Relaxed structures: P-31m CaSb2O6(11-20) on R-3m BaTiF6(11-20)

2 cells of CaSb2O6(11-20) on 3 of BaTiF6(11-20), with [0001] along [1-10-1]; the film is strained by +3.9% and −3.2% in the plane and −0.7% along its normal. The learned potential PET-MAD placed the film on the substrate, for up to three pairs of terminations. DFT then relaxed up to 6 Å on each side of the interface, with the rest of the substrate held and the rest of the film rigid, and the same atoms of each slab alone.

The interface (15 Ba, 14 Ca, 90 F, 84 O, 28 Sb and 15 Ti atoms), relaxed in r2SCAN+rVV10:
246
Lattice="4.8692 0 0 0.8387 18.7523 0 0 0 50.4" pbc="T T F"
F 0.608 2.34 7.175
F 2.914 3.907 7.167
F 4.134 8.591 7.175
F 1.57 10.158 7.167
F 2.791 14.842 7.175
F 5.096 16.408 7.167
F 2.629 1.442 8.374
Ti 1.765 3.125 8.362
F 0.899 4.808 8.38
F 1.285 7.693 8.374
Ti 0.422 9.376 8.362
F 4.425 11.058 8.38
F 4.811 13.944 8.374
Ti 3.948 15.627 8.362
F 3.081 17.309 8.38
Ba 0.002 0.001 8.578
Ba 3.528 6.252 8.578
Ba 2.184 12.502 8.578
F 0.617 2.492 9.743
F 2.919 3.761 9.736
F 4.143 8.743 9.743
F 1.575 10.012 9.736
F 2.799 14.994 9.743
F 5.101 16.262 9.736
F 3.629 0.617 10.88
F 4.763 5.633 10.883
F 2.286 6.868 10.88
F 3.419 11.883 10.883
F 0.942 13.119 10.88
F 2.075 18.134 10.883
Ti 2.435 0 12.171
F 1.689 1.719 12.171
Ba 4.198 3.125 12.171
F 1.836 4.532 12.171
Ti 1.091 6.251 12.171
F 5.215 7.97 12.171
Ba 2.854 9.376 12.171
F 0.493 10.782 12.171
Ti 4.617 12.501 12.171
F 3.871 14.22 12.171
Ba 1.511 15.627 12.171
F 4.019 17.033 12.171
F 3.641 0.618 13.464
F 4.754 5.633 13.464
F 2.297 6.869 13.464
F 3.411 11.883 13.464
F 0.954 13.12 13.464
F 2.067 18.134 13.464
F 0.557 2.507 14.55
F 2.969 3.744 14.55
F 4.082 8.758 14.55
F 1.626 9.994 14.55
F 2.739 15.009 14.55
F 5.151 16.245 14.55
Ba 0 0 15.844
F 2.508 1.406 15.844
Ti 1.763 3.125 15.844
F 1.017 4.844 15.844
Ba 3.526 6.251 15.844
F 1.165 7.657 15.844
Ti 0.419 9.376 15.844
F 4.543 11.095 15.844
Ba 2.182 12.501 15.844
F 4.691 13.908 15.844
Ti 3.945 15.627 15.844
F 3.2 17.346 15.844
F 0.557 2.507 17.137
F 2.969 3.744 17.137
F 4.082 8.758 17.137
F 1.626 9.994 17.137
F 2.739 15.009 17.137
F 5.151 16.245 17.137
F 3.641 0.618 18.223
F 4.754 5.633 18.223
F 2.297 6.869 18.223
F 3.411 11.883 18.223
F 0.954 13.12 18.223
F 2.067 18.134 18.223
F 1.666 1.733 19.333
F 5.208 8.02 19.438
Ti 2.413 0.045 19.483
Ba 4.184 3.166 19.508
Ti 1.063 6.301 19.498
Ti 4.603 12.527 19.499
F 4.032 17.098 19.548
F 1.841 4.602 19.621
F 0.54 10.841 19.633
F 3.813 14.223 19.575
Ba 1.475 15.682 19.638
Ba 2.882 9.372 19.658
F 4.62 5.695 20.686
F 3.523 0.768 20.828
F 3.39 11.872 20.782
F 0.932 13.22 20.776
F 2.057 18.174 20.787
F 2.146 6.977 20.865
F 0.969 2.453 21.619
F 4.204 8.688 21.983
F 5.134 16.266 21.988
F 3.192 3.637 22.075
F 1.517 9.842 22.737
F 2.753 15.155 22.745
F 1.124 4.98 22.809
Ba 4.871 0.128 23.076
Ti 1.685 3.232 23.135
Ba 3.588 6.213 23.089
Ba 2.063 12.492 23.114
F 4.326 11.098 23.27
F 4.818 13.971 23.294
Ti 4.286 15.726 23.648
F 3.502 17.461 23.615
F 2.405 1.615 23.735
Ti 4.834 9.364 23.707
F 4.97 2.789 23.862
F 0.846 7.679 24.073
F 3.254 8.449 24.209
F 1.063 16.616 24.326
F 2.485 4.106 24.713
F 2.36 10.862 25.118
F 2 13.931 25.296
O 4.869 9.718 25.54
O 4.151 15.385 25.458
O 4.281 0.186 25.627
O 4.405 5.846 25.609
O 4.496 12.469 25.774
O 4.662 2.958 26.317
Ca 0.893 7.605 26.501
Sb 3.537 4.531 26.627
Sb 3.639 10.874 26.569
Sb 3.467 13.921 26.582
Ca 1.261 17.058 26.558
Sb 3.477 1.461 26.732
O 2.315 3.011 27.21
O 2.547 9.396 27.381
O 2.567 12.35 27.431
O 2.094 0.146 27.453
O 2.285 5.895 27.464
O 2.493 15.342 27.589
O 4.699 14.143 28.139
O 4.665 10.594 28.247
O 4.419 4.762 28.369
O 4.295 1.137 28.457
O 4.473 7.628 28.492
O 4.815 16.988 28.484
Sb 3.472 9.236 29.137
Ca 0.804 3.003 29.151
Sb 3.29 6.153 29.195
Ca 1.112 12.389 29.194
Sb 3.674 15.491 29.179
Sb 3.833 18.567 29.207
O 2.278 7.749 29.806
O 2.661 17.087 29.845
O 1.977 1.255 30.134
O 2.147 4.769 30.113
O 2.419 10.642 30.103
O 2.552 14.125 30.128
O 4.515 9.374 30.826
O 4.748 15.258 30.83
O 4.308 5.935 30.888
O 4.886 18.691 30.879
O 4.203 2.922 31.098
O 4.622 12.298 31.098
Sb 3.06 1.419 31.787
Sb 3.197 4.512 31.78
Ca 0.904 7.653 31.784
Sb 3.48 10.795 31.787
Sb 3.616 13.888 31.78
Ca 1.323 17.029 31.784
O 2.053 3.009 32.467
O 2.473 12.385 32.467
O 1.925 0.043 32.724
O 2.179 5.946 32.741
O 2.345 9.419 32.724
O 2.598 15.322 32.741
O 4.287 4.67 33.434
O 4.706 14.046 33.434
O 4.122 1.202 33.451
O 4.541 10.578 33.451
O 4.413 7.61 33.705
O 4.832 16.986 33.705
Ca 0.695 2.965 34.39
Sb 3.27 6.107 34.394
Sb 3.406 9.2 34.387
Ca 1.114 12.341 34.39
Sb 3.689 15.483 34.394
Sb 3.826 18.576 34.387
O 2.263 7.697 35.074
O 2.682 17.073 35.074
O 1.969 1.258 35.348
O 2.135 4.731 35.331
O 2.388 10.634 35.348
O 2.554 14.107 35.331
O 4.497 9.358 36.04
O 4.916 18.735 36.04
O 4.331 5.89 36.058
O 4.751 15.266 36.058
O 4.203 2.922 36.312
O 4.622 12.298 36.312
Sb 3.06 1.419 37
Sb 3.197 4.512 36.994
Ca 0.904 7.653 36.997
Sb 3.48 10.795 37
Sb 3.616 13.888 36.994
Ca 1.323 17.029 36.997
O 2.053 3.009 37.681
O 2.473 12.385 37.681
O 1.925 0.043 37.938
O 2.345 9.419 37.938
O 2.179 5.946 37.955
O 2.598 15.322 37.955
O 4.293 4.674 38.636
O 4.713 14.05 38.636
O 4.124 1.183 38.667
O 4.543 10.559 38.667
O 4.423 7.591 38.948
O 4.843 16.967 38.948
Ca 0.591 2.953 39.607
Sb 3.268 6.084 39.62
Sb 3.413 9.185 39.609
Ca 1.011 12.329 39.607
Sb 3.687 15.46 39.62
Sb 3.832 18.561 39.609
O 2.259 7.68 40.303
O 2.678 17.056 40.303
O 2.043 4.687 40.427
O 2.462 14.063 40.427
O 1.874 1.246 40.459
O 2.293 10.622 40.459
O 4.01 0.029 41.316
O 4.26 5.759 41.311
O 4.429 9.405 41.316
O 4.68 15.135 41.311
O 4.037 2.888 41.695
O 4.457 12.264 41.695
Sb 2.747 1.387 42.206
Sb 2.888 4.503 42.186
Sb 3.166 10.764 42.206
Sb 3.307 13.879 42.186
Ca 1.092 7.691 42.309
Ca 1.511 17.067 42.309
O 1.851 2.989 42.945
O 2.271 12.366 42.945
O 1.912 0.053 43.205
O 2.173 5.884 43.208
O 2.332 9.429 43.205
O 2.593 15.261 43.208

The strained slab of P-31m CaSb2O6(11-20) alone (14 Ca, 84 O and 28 Sb atoms), relaxed in r2SCAN+rVV10:
126
Lattice="4.8692 0 0 0.8387 18.7523 0 0 0 30.72" pbc="T T F"
O 4.067 0.048 6.566
O 4.301 5.864 6.557
O 4.486 9.425 6.566
O 4.72 15.241 6.556
O 4.409 2.938 6.864
O 4.828 12.315 6.864
Ca 0.686 7.6 7.441
Ca 1.106 16.976 7.441
Sb 3.356 1.427 7.583
Sb 3.485 4.534 7.564
Sb 3.775 10.803 7.583
Sb 3.905 13.91 7.564
O 2.191 3.036 8.053
O 2.611 12.413 8.053
O 2.215 5.887 8.445
O 2.634 15.263 8.446
O 1.975 0.185 8.452
O 2.395 9.561 8.452
O 4.194 1.237 9.338
O 4.357 4.689 9.304
O 4.614 10.614 9.338
O 4.776 14.065 9.304
O 4.378 7.623 9.442
O 4.798 17 9.443
Ca 0.78 2.974 10.147
Sb 3.23 6.122 10.147
Sb 3.382 9.219 10.137
Ca 1.2 12.35 10.147
Sb 3.65 15.498 10.147
Sb 3.801 18.595 10.137
O 2.215 7.716 10.784
O 2.634 17.092 10.784
O 1.947 1.254 11.121
O 2.115 4.744 11.091
O 2.367 10.63 11.121
O 2.534 14.12 11.091
O 4.286 5.919 11.82
O 4.459 9.337 11.804
O 4.705 15.295 11.82
O 4.879 18.713 11.804
O 4.195 2.92 12.068
O 4.614 12.296 12.068
Sb 3.189 4.51 12.75
Sb 3.608 13.886 12.75
Sb 3.052 1.417 12.757
Ca 0.896 7.651 12.753
Sb 3.472 10.793 12.757
Ca 1.315 17.027 12.753
O 2.045 3.007 13.437
O 2.465 12.383 13.437
O 1.917 0.041 13.694
O 2.17 5.944 13.711
O 2.336 9.418 13.694
O 2.59 15.321 13.711
O 4.113 1.2 14.421
O 4.279 4.668 14.403
O 4.533 10.576 14.421
O 4.698 14.045 14.403
O 4.404 7.608 14.675
O 4.824 16.985 14.675
Ca 0.686 2.963 15.36
Sb 3.262 6.105 15.363
Sb 3.398 9.198 15.357
Ca 1.106 12.339 15.36
Sb 3.681 15.481 15.363
Sb 3.818 18.574 15.357
O 2.255 7.695 16.044
O 2.674 17.071 16.044
O 1.961 1.256 16.317
O 2.127 4.729 16.301
O 2.38 10.632 16.317
O 2.546 14.106 16.301
O 4.323 5.888 17.028
O 4.488 9.357 17.01
O 4.742 15.264 17.028
O 4.908 18.733 17.01
O 4.195 2.92 17.282
O 4.614 12.296 17.282
Sb 3.052 1.417 17.97
Sb 3.189 4.51 17.964
Ca 0.896 7.651 17.967
Sb 3.472 10.793 17.97
Sb 3.608 13.886 17.964
Ca 1.315 17.027 17.967
O 2.045 3.007 18.651
O 2.465 12.383 18.651
O 1.917 0.041 18.907
O 2.17 5.944 18.924
O 2.336 9.418 18.907
O 2.59 15.321 18.924
O 4.116 1.181 19.637
O 4.285 4.672 19.606
O 4.535 10.557 19.637
O 4.705 14.048 19.606
O 4.415 7.589 19.918
O 4.835 16.965 19.918
Ca 0.583 2.951 20.577
Sb 3.259 6.082 20.59
Sb 3.405 9.183 20.579
Ca 1.002 12.327 20.577
Sb 3.679 15.458 20.59
Sb 3.824 18.559 20.579
O 2.251 7.678 21.273
O 2.67 17.054 21.273
O 1.866 1.244 21.429
O 2.034 4.685 21.397
O 2.285 10.62 21.429
O 2.454 14.061 21.397
O 4.002 0.027 22.286
O 4.252 5.757 22.281
O 4.421 9.403 22.286
O 4.671 15.133 22.281
O 4.029 2.886 22.665
O 4.449 12.262 22.665
Sb 2.739 1.385 23.176
Sb 2.879 4.501 23.156
Sb 3.158 10.762 23.176
Sb 3.299 13.877 23.156
Ca 1.084 7.689 23.278
Ca 1.503 17.065 23.278
O 1.843 2.988 23.915
O 2.262 12.364 23.915
O 1.904 0.051 24.175
O 2.165 5.883 24.178
O 2.324 9.427 24.175
O 2.585 15.259 24.178
